Relaxed point defects in CuAlZn2Se4 (I-42m)

Each is one defect in a periodic cell, named by the atoms that it adds and removes. Nearby atoms may have rearranged, and its site needn't be the most stable one. Unless it was free, the lattice is the bulk crystal's, which may come from another functional.

One interstitial H atom (Al6Cu6HSe24Zn12, charge +1), loosely relaxed in r2SCAN:
49
Lattice="2.8149 -8.4446 -5.5972 2.8149 8.4446 -5.5972 8.4446 -2.8149 5.5972" pbc="T T T"
Zn 5.611 -2.802 -8.416
Zn 8.348 0.105 -8.335
Se 4.222 -4.225 -6.985
Se 7.016 -1.404 -6.974
Se 4.217 1.396 -6.998
Al 5.52 5.519 -5.72
Al 5.62 -5.604 -5.616
Cu 8.442 -2.812 -5.614
Al 5.607 0.003 -5.63
Cu 8.415 2.805 -5.63
Se 4.22 -7.025 -4.287
Se 7.023 -4.223 -4.259
Se 12.662 -4.218 -4.255
Se 4.217 -1.404 -4.277
Se 9.852 -1.402 -4.269
Se 7.017 1.39 -4.267
Se 4.194 4.205 -4.247
Zn 2.78 -5.648 -2.859
Zn 5.595 -2.816 -2.851
Zn 8.453 0.008 -2.851
Zn 8.426 -5.601 -2.817
Zn 11.246 -2.813 -2.83
Zn 2.802 -0.037 -2.849
Zn 5.638 2.807 -2.84
Zn 11.239 2.785 -2.846
Zn 8.549 5.511 -2.733
Se 9.845 -9.838 -1.389
Se 7.048 -7.032 -1.387
Se 4.201 -4.239 -1.422
Se 9.838 -4.21 -1.393
Se 1.383 -1.423 -1.409
Se 7.056 -1.449 -1.421
Se 4.169 1.427 -1.416
Se 9.835 1.406 -1.391
Se 7.031 4.193 -1.37
Cu 5.963 0.335 -0.353
Al 8.429 -8.454 -0.027
Cu 11.242 -5.63 -0.029
Al 8.456 -2.824 -0.018
Cu 11.243 -0.019 -0.036
Al 8.472 2.824 -0.021
H 4.904 -0.766 0.573
Se 9.83 -7.05 1.319
Se 7.04 -4.237 1.307
Se 9.84 -1.425 1.342
Se 7.083 1.455 1.382
Se 4.021 -1.621 1.515
Zn 8.468 -0.018 2.784
Cu 8.435 -2.819 5.568

One interstitial H atom (Al6Cu6HSe24Zn12, charge -1), relaxed in r2SCAN:
49
Lattice="2.8149 -8.4446 -5.5972 2.8149 8.4446 -5.5972 8.4446 -2.8149 5.5972" pbc="T T T"
Zn 5.57 -2.864 -8.405
Zn 8.334 -0.041 -8.445
Zn 5.6 2.792 -8.398
Se 4.203 -4.278 -6.962
Se 6.984 -1.463 -6.975
Se 4.205 1.361 -6.994
Al 5.626 -5.634 -5.593
Al 5.599 -0.033 -5.631
Cu 8.301 2.835 -5.565
Al 5.59 5.61 -5.627
Cu 8.48 -2.782 -5.535
Se 9.981 -1.272 -4.415
Se 4.169 -7.035 -4.283
Se 4.199 4.207 -4.26
Se 7.085 -4.305 -4.23
Se 12.596 -4.287 -4.239
Se 4.243 -1.423 -4.234
Se 6.968 1.354 -4.228
Zn 5.671 -2.882 -2.85
Zn 11.171 -2.746 -2.92
Zn 8.5 -0.089 -2.925
Zn 8.39 5.561 -2.851
Zn 2.785 -0.036 -2.833
Zn 5.577 2.772 -2.807
Zn 11.217 2.794 -2.805
Zn 8.507 -5.837 -2.66
Se 9.836 -10.008 -1.425
H 9.598 -7.149 -1.433
Se 6.774 -7.026 -1.404
Se 4.178 -4.201 -1.396
Se 9.858 -4.189 -1.402
Se 1.381 -1.432 -1.377
Se 7.055 -1.444 -1.425
Se 4.163 1.381 -1.378
Se 9.809 1.377 -1.404
Se 6.994 4.179 -1.388
Al 8.703 -8.114 -0.416
Cu 5.603 -0.061 -0.06
Cu 11.248 -5.626 0.014
Al 8.438 -2.837 -0.041
Cu 11.24 -0.036 -0.03
Al 8.407 2.77 -0.049
Cu 11.216 5.549 0.021
Se 7.023 -4.247 1.309
Se 4.166 -1.439 1.337
Se 9.823 -1.443 1.342
Se 7.031 1.349 1.281
Se 9.854 -7.017 1.426
Zn 8.366 -0.053 2.816

One interstitial H atom (Al6Cu6HSe24Zn12, atomic moments summing to 0.7 μB), relaxed in r2SCAN:
49
Lattice="2.8149 -8.4446 -5.5972 2.8149 8.4446 -5.5972 8.4446 -2.8149 5.5972" pbc="T T T"
Zn 5.626 -2.821 -8.457
Zn 8.43 -0.021 -8.411
Zn 5.677 2.751 -8.323
Se 4.266 -4.301 -7.045
Se 7.006 -1.427 -7.001
Se 4.205 1.358 -6.973
Al 5.636 -5.68 -5.643
Cu 8.464 -2.796 -5.616
Cu 14.058 -2.828 -5.588
Al 5.56 -0.088 -5.634
Cu 8.393 2.766 -5.58
Al 5.618 5.617 -5.615
Se 4.091 -1.549 -4.389
Se 9.922 -1.324 -4.373
Se 4.223 -7.034 -4.251
Se 12.62 -4.256 -4.265
Se 7.013 -4.24 -4.306
Se 6.952 1.326 -4.264
Se 4.214 4.206 -4.282
Zn 8.395 -5.648 -2.858
Zn 5.569 -2.847 -2.889
Zn 11.232 -2.754 -2.9
Zn 2.782 -0.078 -2.901
Zn 8.461 -0.047 -2.894
Zn 5.589 2.773 -2.827
Zn 8.416 5.6 -2.813
Zn 11.171 2.865 -2.713
Se 9.783 -4.158 -1.472
Se 7.008 -1.443 -1.462
Se 9.856 -9.89 -1.402
Se 6.994 -7.02 -1.403
Se 4.227 -4.219 -1.356
Se 1.406 -1.409 -1.357
Se 4.175 1.343 -1.432
Se 9.783 1.382 -1.376
Se 7.004 4.179 -1.4
H 9.918 -6.961 -1.001
Cu 10.916 -5.954 -0.234
Al 8.602 -8.277 -0.124
Al 8.383 -2.825 -0.058
Cu 5.614 -0.044 -0.059
Cu 11.231 -0.024 -0.032
Al 8.395 2.787 -0.027
Se 7.018 -4.235 1.336
Se 9.808 -1.456 1.303
Se 7.005 1.382 1.321
Se 4.203 -1.433 1.351
Se 9.794 -7.078 1.601
Zn 8.417 -0.048 2.745
